Relaxed surfaces of NiZr2N2 (I4/mmm)

Miller indices refer to the conventional cell with roughly a = 3.2 Å, c = 11.7 Å. A slab's termination, or an adsorbate's site, needn't be the most stable one. Unless it was free, the lattice is the bulk crystal's, which may come from another functional.

A (001) slab (4 N, 2 Ni and 4 Zr atoms), relaxed in RPBE:
10
Lattice="3.2322 0 0 0 3.2322 0 0 0 24.827" pbc="T T F"
N 0 0 7.475
Zr 1.616 1.616 7.727
Ni 0 0 9.435
Zr 1.616 1.616 11.182
N 0 0 11.379
N 1.616 1.616 13.448
Zr 0 0 13.645
Ni 1.616 1.616 15.392
Zr 0 0 17.1
N 1.616 1.616 17.352

A (001) slab with H added as an adsorbate (1 H, 16 N, 8 Ni and 16 Zr atoms), relaxed in RPBE with the first 20 atoms held:
41
Lattice="6.4644 0 0 0 6.4644 0 0 0 24.827" pbc="T T F"
N 0 0 6.225
N 3.232 0 6.225
N 0 3.232 6.225
N 3.232 3.232 6.225
Zr 1.616 1.616 6.477
Zr 4.848 1.616 6.477
Zr 1.616 4.848 6.477
Zr 4.848 4.848 6.477
Ni 0 0 8.185
Ni 3.232 0 8.185
Ni 0 3.232 8.185
Ni 3.232 3.232 8.185
Zr 1.616 1.616 9.932
Zr 4.848 1.616 9.932
Zr 1.616 4.848 9.932
Zr 4.848 4.848 9.932
N 0 0 10.129
N 3.232 0 10.129
N 0 3.232 10.129
N 3.232 3.232 10.129
N 1.614 1.614 12.199
N 4.85 1.614 12.199
N 1.614 4.85 12.199
N 4.85 4.85 12.199
Zr 0 0 12.382
Zr 3.232 0 12.393
Zr 0 3.232 12.393
Zr 3.232 3.232 12.401
Ni 1.625 1.625 14.137
Ni 4.839 1.625 14.137
Ni 1.625 4.839 14.137
Ni 4.839 4.839 14.137
Zr 3.232 0 15.866
Zr 0 3.232 15.866
Zr 3.232 3.232 15.854
Zr 0 0 16.041
N 1.63 1.63 16.075
N 4.834 1.63 16.075
N 1.63 4.834 16.075
N 4.834 4.834 16.075
H 0 0 17.953

A (001) slab with H added as an adsorbate (1 H, 16 N, 8 Ni and 16 Zr atoms), relaxed in RPBE with the first 20 atoms held:
41
Lattice="6.4644 0 0 0 6.4644 0 0 0 24.827" pbc="T T F"
N 0 0 6.225
N 3.232 0 6.225
N 0 3.232 6.225
N 3.232 3.232 6.225
Zr 1.616 1.616 6.477
Zr 4.848 1.616 6.477
Zr 1.616 4.848 6.477
Zr 4.848 4.848 6.477
Ni 0 0 8.185
Ni 3.232 0 8.185
Ni 0 3.232 8.185
Ni 3.232 3.232 8.185
Zr 1.616 1.616 9.932
Zr 4.848 1.616 9.932
Zr 1.616 4.848 9.932
Zr 4.848 4.848 9.932
N 0 0 10.129
N 3.232 0 10.129
N 0 3.232 10.129
N 3.232 3.232 10.129
N 1.613 1.616 12.217
N 4.851 1.616 12.217
N 1.613 4.848 12.175
N 4.852 4.848 12.175
Zr 0 0.002 12.389
Zr 3.232 0.005 12.399
Zr 0 3.23 12.389
Zr 3.232 3.227 12.399
Ni 1.602 4.848 14.102
Ni 4.863 4.848 14.102
Ni 1.6 1.616 14.174
Ni 4.865 1.616 14.174
Zr 3.232 0.012 15.824
Zr 3.232 3.22 15.824
Zr 0 3.302 16.048
N 1.676 4.848 15.989
N 4.789 4.848 15.989
Zr 0 6.395 16.048
N 1.616 1.616 16.138
N 4.848 1.616 16.138
H 0 4.848 17.652
